Relaxed structures: Fm-3m Al(100) on Ia-3 Lu2O3(110)

19 cells of Al(100) on 2 of Lu2O3(110), with [01-2] along [1-1-1]; the film is strained by +0.3% and −1.6% in the plane and +0.9% along its normal. The learned potential PET-MAD placed the film on the substrate, for up to three pairs of terminations. DFT then relaxed up to 6 Å on each side of the interface, with the rest of the substrate held and the rest of the film rigid, and the same atoms of each slab alone.

The interface (Al114Lu80O120), relaxed in r2SCAN+rVV10:
314
Lattice="8.8676 0 0 2.9559 16.721 0 0 0 43.2" pbc="T T F"
O 0.826 4.126 6.816
O 6.737 12.486 6.816
O 3.718 2.289 6.9
O 9.63 10.649 6.9
Lu 4.181 0.213 7.046
O 6.438 5.718 7.038
Lu 10.093 8.573 7.046
O 3.482 14.079 7.038
O 2.374 6.754 7.057
O 8.286 15.115 7.057
Lu 1.488 2.146 7.22
Lu 7.4 10.507 7.22
Lu 4.46 6.322 7.257
Lu 10.372 14.682 7.257
O 2.187 0.006 7.44
O 8.203 1.874 7.407
Lu 7.667 4.028 7.398
O 8.099 8.367 7.44
O 5.247 10.235 7.407
Lu 4.711 12.388 7.398
Lu 1.667 5.172 8.488
Lu 7.579 13.532 8.488
O 5.077 0.771 8.827
O 3.911 5.049 8.799
Lu 7.207 7.018 8.818
O 5.08 7.588 8.77
O 2.121 9.131 8.827
O 9.822 13.41 8.799
Lu 4.251 15.379 8.818
O 10.992 15.949 8.77
Lu 4.254 2.891 8.903
Lu 10.166 11.251 8.903
O 1.996 2.998 9.098
O 6.369 3.281 9.066
O 8.43 5.22 9.055
O 7.908 11.359 9.098
O 3.413 11.641 9.066
O 5.474 13.58 9.055
Lu 7.225 1.225 9.162
Lu 4.269 9.585 9.162
O 8.15 8.261 10.418
O 5.194 16.621 10.418
O 1.968 6.208 10.496
Lu 4.228 6.411 10.545
O 7.879 14.569 10.496
Lu 10.139 14.771 10.545
O 8.433 2.232 10.691
O 5.477 10.593 10.691
Lu 7.402 4.191 10.762
O 6.359 6.129 10.837
Lu 10.34 8.357 10.777
Lu 4.446 12.552 10.762
O 3.403 14.489 10.837
Lu 7.384 16.717 10.777
Lu 1.685 1.959 10.99
O 3.935 2.155 10.997
Lu 7.597 10.319 10.99
O 9.847 10.516 10.997
O 6.63 0.071 11.102
O 3.674 8.432 11.102
Lu 7.586 7.177 12.348
Lu 4.63 15.537 12.348
O 6.361 3.132 12.424
O 3.927 5.407 12.432
O 3.405 11.492 12.424
O 9.839 13.767 12.432
O 8.419 5.082 12.509
O 5.463 13.442 12.509
Lu 7.586 1.322 12.588
Lu 1.674 5.503 12.588
Lu 4.63 9.683 12.588
Lu 7.586 13.863 12.588
O 1.985 3.361 12.667
O 9.7 7.595 12.744
O 7.896 11.721 12.667
O 6.744 15.955 12.744
O 0.832 0.77 12.752
Lu 4.238 3.274 12.828
O 6.744 9.131 12.752
Lu 10.15 11.634 12.828
O 3.788 8.356 14.078
O 9.7 16.716 14.078
Lu 7.194 4.319 14.158
O 6.615 6.504 14.163
Lu 4.238 12.679 14.158
O 3.659 14.865 14.163
O 3.659 1.77 14.313
O 9.571 10.13 14.313
Lu 1.478 2.09 14.398
Lu 4.434 6.27 14.398
Lu 7.39 10.451 14.398
Lu 10.346 14.631 14.398
O 8.164 2.41 14.483
O 5.208 10.771 14.483
O 2.252 6.037 14.633
Lu 1.674 8.222 14.638
O 8.164 14.397 14.633
Lu 7.586 16.582 14.638
O 5.079 4.185 14.718
O 10.991 12.545 14.718
Lu 7.586 0.906 15.968
O 2.123 3.41 16.044
Lu 4.63 9.267 15.968
O 8.035 11.77 16.044
O 0.971 0.819 16.129
O 8.035 4.946 16.052
O 6.883 9.18 16.129
O 5.079 13.306 16.052
Lu 4.238 2.858 16.208
Lu 7.194 7.038 16.208
Lu 10.15 11.219 16.208
Lu 4.238 15.399 16.208
O 9.316 7.459 16.287
O 6.361 15.82 16.287
O 5.463 1.048 16.372
Lu 1.282 5.364 16.448
O 4.941 7.134 16.364
O 2.507 9.409 16.372
Lu 7.194 13.724 16.448
O 10.852 15.495 16.364
O 5.208 4.094 17.698
O 2.252 12.454 17.698
O 7.896 2.046 17.783
Lu 1.282 2.229 17.778
O 4.941 10.406 17.783
Lu 7.194 10.589 17.778
O 2.507 6.411 17.933
O 8.419 14.771 17.933
Lu 4.434 0 18.018
Lu 7.39 4.18 18.018
Lu 1.478 8.361 18.018
Lu 4.434 12.541 18.018
O 3.405 1.95 18.103
O 9.316 10.31 18.103
O 9.571 4.267 18.338
Lu 4.63 6.132 18.258
O 6.883 6.315 18.253
O 6.615 12.627 18.338
Lu 10.542 14.492 18.258
O 3.927 14.675 18.253
Lu 4.645 2.993 19.571
Lu 10.556 11.343 19.609
O 6.343 15.673 19.646
O 5.472 0.913 19.711
O 0.957 1.228 19.69
O 9.317 7.311 19.673
O 6.902 9.586 19.667
Lu 1.673 5.497 19.833
O 2.514 9.256 19.764
Lu 4.642 9.694 19.814
Lu 7.578 13.865 19.818
Lu 7.581 1.354 19.867
O 4.964 7.55 19.874
O 10.848 15.912 19.907
O 6.774 3.447 20.042
O 3.788 4.949 19.957
O 3.813 11.784 19.965
O 9.693 13.296 19.971
Lu 7.201 7.462 20.06
Lu 4.23 15.82 20.063
O 3.608 2.333 21.326
Lu 4.253 0.145 21.375
O 0.87 4.188 21.4
Lu 10.142 8.481 21.416
O 9.572 10.662 21.43
O 6.787 12.55 21.355
O 6.641 5.988 21.602
Lu 4.434 6.274 21.562
Lu 7.404 10.46 21.641
O 3.645 14.345 21.571
Lu 10.315 14.61 21.587
Lu 1.482 2.076 21.656
O 2.273 6.584 21.689
O 8.156 14.95 21.682
O 5.267 10.197 21.834
O 8.184 1.883 21.947
Lu 4.618 12.421 21.877
Lu 7.623 4.091 21.99
O 8.02 8.374 21.978
O 5.07 16.71 22.016
O 5.313 0.969 22.953
O 3.279 11.489 23.113
Lu 1.761 5.072 23.223
Lu 7.58 13.47 23.196
Lu 4.309 2.83 23.343
O 3.973 5.032 23.268
O 4.981 7.536 23.259
O 2.08 9.029 23.345
O 9.769 13.381 23.342
O 10.892 15.825 23.318
Lu 7.156 7.13 23.428
Lu 4.209 15.4 23.429
Lu 4.163 9.591 23.537
Lu 10.142 11.21 23.495
O 2.093 2.875 23.581
O 6.404 3.384 23.626
O 8.533 5.446 23.65
O 7.861 11.313 23.637
O 5.452 13.675 23.607
Lu 7.184 1.162 23.696
Al 4.234 6.392 24.61
Al 10.173 14.687 24.647
Al 1.966 8.105 25.008
Al 6.993 10.847 25.215
Al 2.032 2.279 25.338
Al 6.281 3.745 25.484
Al 5.643 13.303 25.525
Al 8.737 5.477 25.594
Al 7.725 15.301 25.839
Al 8.343 8.566 25.956
Al 4.514 1.356 26.138
Al 3.046 13.53 26.229
Al 3.938 16.461 26.25
Al 8.472 2.638 26.317
Al 2.55 4.849 26.309
Al 6.308 6.447 26.311
Al 4.691 9.776 26.392
Al 2.067 10.648 26.38
Al 7.113 0.187 26.493
Al 7.441 13.487 28.015
Al 7.268 4.628 28.115
Al 6.513 10.851 28.107
Al 10.054 12.583 28.148
Al 4.864 14.404 28.073
Al 2.769 0.313 28.181
Al 6.288 2.101 28.171
Al 3.626 2.938 28.161
Al 4.554 5.523 28.173
Al 9.121 9.913 28.216
Al 3.891 11.73 28.187
Al 1 3.783 28.281
Al 1.913 6.452 28.281
Al 8.188 7.269 28.26
Al 5.527 8.137 28.28
Al 2.896 8.979 28.285
Al 11.057 15.171 28.274
Al 8.354 16.101 28.304
Al 8.981 1.125 28.398
Al 8.27 11.714 30.148
Al 7.186 0.268 30.246
Al 4.545 1.156 30.217
Al 1.929 2.017 30.212
Al 5.462 3.792 30.176
Al 2.819 4.669 30.244
Al 9.035 5.526 30.222
Al 6.41 6.38 30.227
Al 3.766 7.267 30.228
Al 9.962 8.198 30.236
Al 7.31 9.067 30.189
Al 4.685 9.962 30.21
Al 2.049 10.842 30.208
Al 5.66 12.59 30.15
Al 3.016 13.442 30.227
Al 9.216 14.316 30.201
Al 6.563 15.195 30.172
Al 3.943 16.062 30.233
Al 8.097 2.913 30.262
Al 2.752 0.256 32.21
Al 8.975 1.137 32.21
Al 6.33 2.017 32.21
Al 3.685 2.897 32.21
Al 1.04 3.777 32.21
Al 7.263 4.657 32.21
Al 4.619 5.537 32.21
Al 1.974 6.417 32.21
Al 8.197 7.297 32.21
Al 5.552 8.177 32.21
Al 2.907 9.057 32.21
Al 9.13 9.937 32.21
Al 6.485 10.817 32.21
Al 3.841 11.697 32.21
Al 10.064 12.577 32.21
Al 7.419 13.457 32.21
Al 4.774 14.337 32.21
Al 10.997 15.217 32.21
Al 8.352 16.097 32.21
Al 7.184 0.256 34.235
Al 4.539 1.137 34.235
Al 1.894 2.017 34.235
Al 8.117 2.897 34.235
Al 5.473 3.777 34.235
Al 2.828 4.657 34.235
Al 9.051 5.537 34.235
Al 6.406 6.417 34.235
Al 3.761 7.297 34.235
Al 9.984 8.177 34.235
Al 7.339 9.057 34.235
Al 4.695 9.937 34.235
Al 2.05 10.817 34.235
Al 8.273 11.697 34.235
Al 5.628 12.577 34.235
Al 2.983 13.457 34.235
Al 9.206 14.337 34.235
Al 6.562 15.217 34.235
Al 3.917 16.097 34.235
Al 2.751 0.255 36.276
Al 8.974 1.135 36.276
Al 6.33 2.015 36.276
Al 3.685 2.895 36.276
Al 1.04 3.775 36.276
Al 7.263 4.655 36.276
Al 4.618 5.535 36.276
Al 1.974 6.415 36.276
Al 8.196 7.295 36.276
Al 5.552 8.175 36.276
Al 2.907 9.055 36.276
Al 9.13 9.935 36.276
Al 6.485 10.815 36.276
Al 3.84 11.695 36.276
Al 10.063 12.575 36.276
Al 7.418 13.456 36.276
Al 4.774 14.335 36.276
Al 10.997 15.216 36.276
Al 8.352 16.096 36.276

The strained slab of Fm-3m Al(100) alone (Al114), relaxed in r2SCAN+rVV10:
114
Lattice="8.8676 0 0 2.9559 16.721 0 0 0 24" pbc="T T F"
Al 7.208 0.232 7.018
Al 4.563 1.112 7.018
Al 1.919 1.992 7.018
Al 8.141 2.872 7.018
Al 5.497 3.752 7.018
Al 2.852 4.632 7.018
Al 9.075 5.512 7.018
Al 6.43 6.392 7.018
Al 3.785 7.272 7.018
Al 10.008 8.152 7.018
Al 7.364 9.032 7.018
Al 4.719 9.912 7.018
Al 2.074 10.792 7.018
Al 8.297 11.672 7.018
Al 5.652 12.553 7.018
Al 3.008 13.432 7.018
Al 9.23 14.313 7.018
Al 6.586 15.193 7.018
Al 3.941 16.073 7.018
Al 2.774 0.232 9.022
Al 8.997 1.112 9.022
Al 6.352 1.992 9.022
Al 3.708 2.872 9.022
Al 1.063 3.752 9.022
Al 7.286 4.632 9.022
Al 4.641 5.512 9.022
Al 1.996 6.392 9.022
Al 8.219 7.272 9.022
Al 5.575 8.152 9.022
Al 2.93 9.032 9.022
Al 9.153 9.912 9.022
Al 6.508 10.792 9.022
Al 3.863 11.672 9.022
Al 10.086 12.553 9.022
Al 7.441 13.433 9.022
Al 4.797 14.313 9.022
Al 11.02 15.193 9.022
Al 8.375 16.073 9.022
Al 7.208 0.232 11.034
Al 4.563 1.112 11.034
Al 1.919 1.992 11.034
Al 8.141 2.872 11.034
Al 5.497 3.752 11.034
Al 2.852 4.632 11.034
Al 9.075 5.512 11.034
Al 6.43 6.392 11.034
Al 3.785 7.272 11.034
Al 10.008 8.152 11.034
Al 7.364 9.032 11.034
Al 4.719 9.912 11.034
Al 2.074 10.792 11.034
Al 8.297 11.672 11.034
Al 5.652 12.553 11.034
Al 3.007 13.432 11.034
Al 9.23 14.313 11.034
Al 6.586 15.193 11.034
Al 3.941 16.073 11.034
Al 2.774 0.232 13.014
Al 8.997 1.112 13.014
Al 6.352 1.992 13.014
Al 3.707 2.872 13.014
Al 1.063 3.752 13.014
Al 7.286 4.632 13.014
Al 4.641 5.512 13.014
Al 1.996 6.392 13.014
Al 8.219 7.272 13.014
Al 5.574 8.152 13.014
Al 2.93 9.033 13.014
Al 9.152 9.912 13.014
Al 6.508 10.793 13.014
Al 3.863 11.673 13.014
Al 10.086 12.553 13.014
Al 7.441 13.433 13.014
Al 4.796 14.313 13.014
Al 11.019 15.193 13.014
Al 8.375 16.073 13.014
Al 7.206 0.232 15.039
Al 4.561 1.112 15.039
Al 1.917 1.992 15.039
Al 8.14 2.872 15.039
Al 5.495 3.752 15.039
Al 2.85 4.632 15.039
Al 9.073 5.512 15.039
Al 6.428 6.392 15.039
Al 3.784 7.272 15.039
Al 10.007 8.152 15.039
Al 7.362 9.032 15.039
Al 4.717 9.912 15.039
Al 2.072 10.793 15.039
Al 8.295 11.673 15.039
Al 5.651 12.553 15.039
Al 3.006 13.433 15.039
Al 9.229 14.313 15.039
Al 6.584 15.193 15.039
Al 3.939 16.073 15.039
Al 2.774 0.23 17.08
Al 8.996 1.11 17.08
Al 6.352 1.99 17.08
Al 3.707 2.87 17.08
Al 1.062 3.75 17.08
Al 7.285 4.63 17.08
Al 4.641 5.511 17.08
Al 1.996 6.391 17.08
Al 8.219 7.271 17.08
Al 5.574 8.151 17.08
Al 2.929 9.031 17.08
Al 9.152 9.911 17.08
Al 6.507 10.791 17.08
Al 3.863 11.671 17.08
Al 10.085 12.551 17.08
Al 7.441 13.431 17.08
Al 4.796 14.311 17.08
Al 11.019 15.191 17.08
Al 8.374 16.071 17.08

The interface (Al114Lu80O120), relaxed in r2SCAN+rVV10:
314
Lattice="8.8676 0 0 2.9559 16.721 0 0 0 43.2" pbc="T T F"
O 4.967 0.748 6.875
Lu 1.667 4.94 6.948
O 5.231 7.742 6.876
O 2.011 9.109 6.875
Lu 7.579 13.3 6.948
O 11.143 16.103 6.876
O 3.803 4.956 6.953
O 8.43 5.33 7.043
O 9.715 13.316 6.953
O 5.474 13.69 7.043
Lu 4.214 2.812 7.14
Lu 10.126 11.172 7.14
O 1.951 2.932 7.217
Lu 7.16 7.018 7.161
O 7.863 11.293 7.217
Lu 4.204 15.379 7.161
Lu 7.052 1.133 7.32
O 6.278 3.157 7.268
Lu 4.097 9.493 7.32
O 3.322 11.518 7.268
Lu 4.241 6.384 8.454
O 8.125 8.266 8.485
Lu 10.153 14.745 8.454
O 5.17 16.627 8.485
O 1.949 6.173 8.615
O 7.861 14.533 8.615
Lu 7.43 4.136 8.705
Lu 4.474 12.496 8.705
O 8.403 2.188 8.77
Lu 10.312 8.334 8.789
O 5.447 10.548 8.77
Lu 7.356 16.694 8.789
O 6.373 6.112 8.883
O 3.417 14.472 8.883
O 6.568 0.085 9.146
Lu 1.635 1.945 9.086
O 3.904 2.103 9.13
O 3.612 8.445 9.146
Lu 7.547 10.306 9.086
O 9.816 10.463 9.13
Lu 7.58 7.152 10.447
Lu 4.625 15.513 10.447
O 6.369 3.146 10.496
O 3.954 5.439 10.468
O 3.413 11.507 10.496
O 9.866 13.799 10.468
O 8.422 5.077 10.589
O 5.466 13.438 10.589
Lu 7.564 1.327 10.659
O 1.973 3.367 10.748
Lu 1.678 5.506 10.681
Lu 4.608 9.688 10.659
O 7.885 11.727 10.748
Lu 7.59 13.867 10.681
O 0.82 0.745 10.845
O 9.675 7.6 10.832
O 6.732 9.106 10.845
O 6.719 15.96 10.832
Lu 4.249 3.291 10.896
Lu 10.161 11.652 10.896
Lu 7.194 4.319 12.25
O 3.788 8.356 12.17
Lu 4.238 12.679 12.25
O 9.7 16.716 12.17
O 6.615 6.504 12.255
O 3.659 14.865 12.255
O 3.659 1.77 12.405
O 9.571 10.13 12.405
Lu 1.478 2.09 12.49
Lu 4.434 6.27 12.49
Lu 7.39 10.451 12.49
Lu 10.346 14.631 12.49
O 8.164 2.41 12.575
O 5.208 10.771 12.575
O 2.252 6.037 12.725
Lu 1.674 8.222 12.73
O 8.164 14.397 12.725
Lu 7.586 16.582 12.73
O 5.079 4.185 12.809
O 10.991 12.545 12.809
Lu 7.586 0.906 14.06
O 2.123 3.41 14.136
O 8.035 4.946 14.144
Lu 4.63 9.267 14.06
O 8.035 11.77 14.136
O 5.079 13.306 14.144
O 0.971 0.819 14.221
O 6.883 9.18 14.221
Lu 4.238 2.858 14.3
Lu 7.194 7.038 14.3
Lu 10.15 11.219 14.3
Lu 4.238 15.399 14.3
O 9.316 7.459 14.379
O 6.361 15.82 14.379
O 5.463 1.048 14.464
Lu 1.282 5.364 14.54
O 4.941 7.134 14.456
O 2.507 9.409 14.464
Lu 7.194 13.724 14.54
O 10.852 15.495 14.456
O 5.208 4.094 15.79
O 2.252 12.454 15.79
O 7.896 2.046 15.875
Lu 1.282 2.229 15.87
O 4.941 10.406 15.875
Lu 7.194 10.589 15.87
O 2.507 6.411 16.025
O 8.419 14.771 16.025
Lu 4.434 0 16.11
Lu 7.39 4.18 16.11
Lu 1.478 8.361 16.11
Lu 4.434 12.541 16.11
O 3.405 1.95 16.195
O 9.316 10.31 16.195
Lu 4.63 6.132 16.35
O 6.883 6.315 16.345
Lu 10.542 14.492 16.35
O 3.927 14.675 16.345
O 9.571 4.267 16.43
O 6.615 12.627 16.43
Lu 4.63 2.997 17.68
Lu 10.542 11.357 17.68
O 5.463 0.901 17.841
O 0.971 1.226 17.764
O 9.316 7.312 17.756
O 2.507 9.262 17.841
O 6.883 9.587 17.764
O 6.361 15.672 17.756
Lu 7.586 1.322 17.92
Lu 1.674 5.503 17.92
Lu 4.63 9.683 17.92
Lu 7.586 13.863 17.92
O 4.941 7.541 17.999
O 10.852 15.902 17.999
O 6.744 3.414 18.076
O 3.788 4.951 18.084
O 3.788 11.775 18.076
O 9.7 13.311 18.084
Lu 7.194 7.454 18.16
Lu 4.238 15.814 18.16
O 0.816 4.166 19.416
O 6.728 12.54 19.408
Lu 4.237 0.146 19.488
O 3.658 2.315 19.503
Lu 10.139 8.491 19.481
O 9.568 10.689 19.494
Lu 1.471 2.088 19.74
O 6.629 5.947 19.666
Lu 4.447 6.247 19.727
Lu 7.403 10.439 19.72
O 3.65 14.316 19.657
Lu 10.336 14.639 19.728
O 2.265 6.59 19.785
O 8.17 14.96 19.782
O 5.223 10.225 19.946
Lu 4.633 12.409 19.94
O 8.141 1.828 19.983
Lu 7.583 4.029 19.987
O 8.019 8.358 20.019
O 5.057 16.696 20.038
Lu 1.702 5.098 21.299
Lu 7.603 13.454 21.277
O 5.066 0.773 21.402
O 5.064 7.554 21.403
O 2.121 9.163 21.36
O 9.835 13.354 21.413
O 3.952 4.989 21.453
Lu 10.172 11.249 21.535
Lu 4.236 15.419 21.54
O 10.991 15.902 21.509
Lu 4.242 2.853 21.575
Lu 7.211 7.055 21.587
O 3.455 11.617 21.618
O 2.043 2.954 21.69
O 6.364 3.298 21.7
O 8.417 5.223 21.737
Lu 4.224 9.513 21.706
O 7.897 11.315 21.707
O 5.427 13.59 21.743
Lu 7.201 1.193 21.862
O 8.23 8.437 22.837
O 2.068 6.403 22.881
O 7.938 14.693 22.893
O 5.167 16.718 22.872
O 8.504 2.333 23.058
Lu 4.173 6.444 23.095
Lu 10.036 14.777 23.12
Lu 7.472 4.169 23.314
Lu 10.328 8.332 23.277
O 5.434 10.463 23.314
Lu 4.503 12.477 23.268
Lu 7.288 16.618 23.265
Lu 1.635 1.887 23.484
O 6.345 6.124 23.457
Lu 7.658 10.279 23.532
O 3.919 2.096 23.624
O 3.677 8.544 23.597
O 9.925 10.605 23.602
O 6.547 0.135 23.742
O 3.06 13.931 23.747
Al 4.577 9.602 24.792
Al 6.522 6.604 25.233
Al 10.584 10.923 25.314
Al 4.206 2.105 25.425
Al 6.742 0.425 25.539
Al 2.848 13.678 25.611
Al 2.677 4.746 26.084
Al 8.897 5.593 26.102
Al 6.374 15.511 26.137
Al 3.639 16.366 26.14
Al 7.961 2.93 26.207
Al 5.445 4.268 26.176
Al 3.828 7.22 26.248
Al 8.039 11.808 26.205
Al 5.493 12.773 26.171
Al 9.027 14.437 26.154
Al 9.777 8.307 26.262
Al 6.959 9.118 26.263
Al 1.707 2.151 26.419
Al 6.124 2.134 28.003
Al 2.774 9.253 27.966
Al 3.648 11.841 27.96
Al 9.95 12.677 27.988
Al 4.547 14.496 28.042
Al 10.805 15.345 28.016
Al 8.197 16.287 28.018
Al 3.56 3.029 28.129
Al 1.82 6.549 28.11
Al 7.991 7.393 28.107
Al 8.964 10.092 28.106
Al 6.25 10.965 28.124
Al 7.237 13.644 28.106
Al 2.595 0.353 28.178
Al 8.738 1.233 28.195
Al 0.878 3.947 28.177
Al 7.133 4.803 28.16
Al 5.359 8.291 28.202
Al 4.457 5.642 28.261
Al 2.8 13.581 30.032
Al 6.995 0.372 30.089
Al 4.368 1.25 30.101
Al 1.71 2.141 30.125
Al 7.93 3.024 30.118
Al 5.322 3.868 30.137
Al 2.665 4.777 30.143
Al 8.898 5.689 30.148
Al 6.237 6.562 30.141
Al 3.556 7.463 30.13
Al 9.818 8.326 30.098
Al 7.183 9.207 30.125
Al 4.499 10.09 30.082
Al 10.739 10.956 30.068
Al 8.096 11.863 30.095
Al 5.429 12.713 30.096
Al 9.04 14.481 30.065
Al 6.392 15.344 30.123
Al 3.744 16.205 30.128
Al 2.575 0.392 32.095
Al 8.797 1.272 32.095
Al 6.153 2.152 32.095
Al 3.508 3.032 32.095
Al 0.863 3.912 32.095
Al 7.086 4.792 32.095
Al 4.441 5.672 32.095
Al 1.797 6.552 32.095
Al 8.02 7.432 32.095
Al 5.375 8.312 32.095
Al 2.73 9.192 32.095
Al 8.953 10.072 32.095
Al 6.308 10.952 32.095
Al 3.664 11.832 32.095
Al 9.886 12.712 32.095
Al 7.242 13.592 32.095
Al 4.597 14.472 32.095
Al 10.82 15.352 32.095
Al 8.175 16.233 32.095
Al 7.007 0.392 34.12
Al 4.362 1.272 34.12
Al 1.717 2.152 34.12
Al 7.94 3.032 34.12
Al 5.296 3.912 34.12
Al 2.651 4.792 34.12
Al 8.874 5.672 34.12
Al 6.229 6.552 34.12
Al 3.584 7.432 34.12
Al 9.807 8.312 34.12
Al 7.162 9.192 34.12
Al 4.518 10.072 34.12
Al 10.741 10.952 34.12
Al 8.096 11.832 34.12
Al 5.451 12.712 34.12
Al 2.806 13.592 34.12
Al 9.029 14.472 34.12
Al 6.385 15.352 34.12
Al 3.74 16.233 34.12
Al 2.574 0.39 36.161
Al 8.797 1.27 36.161
Al 6.152 2.15 36.161
Al 3.508 3.03 36.161
Al 0.863 3.91 36.161
Al 7.086 4.79 36.161
Al 4.441 5.67 36.161
Al 1.796 6.55 36.161
Al 8.019 7.43 36.161
Al 5.375 8.31 36.161
Al 2.73 9.19 36.161
Al 8.953 10.07 36.161
Al 6.308 10.95 36.161
Al 3.663 11.831 36.161
Al 9.886 12.711 36.161
Al 7.242 13.591 36.161
Al 4.597 14.471 36.161
Al 10.82 15.351 36.161
Al 8.175 16.231 36.161
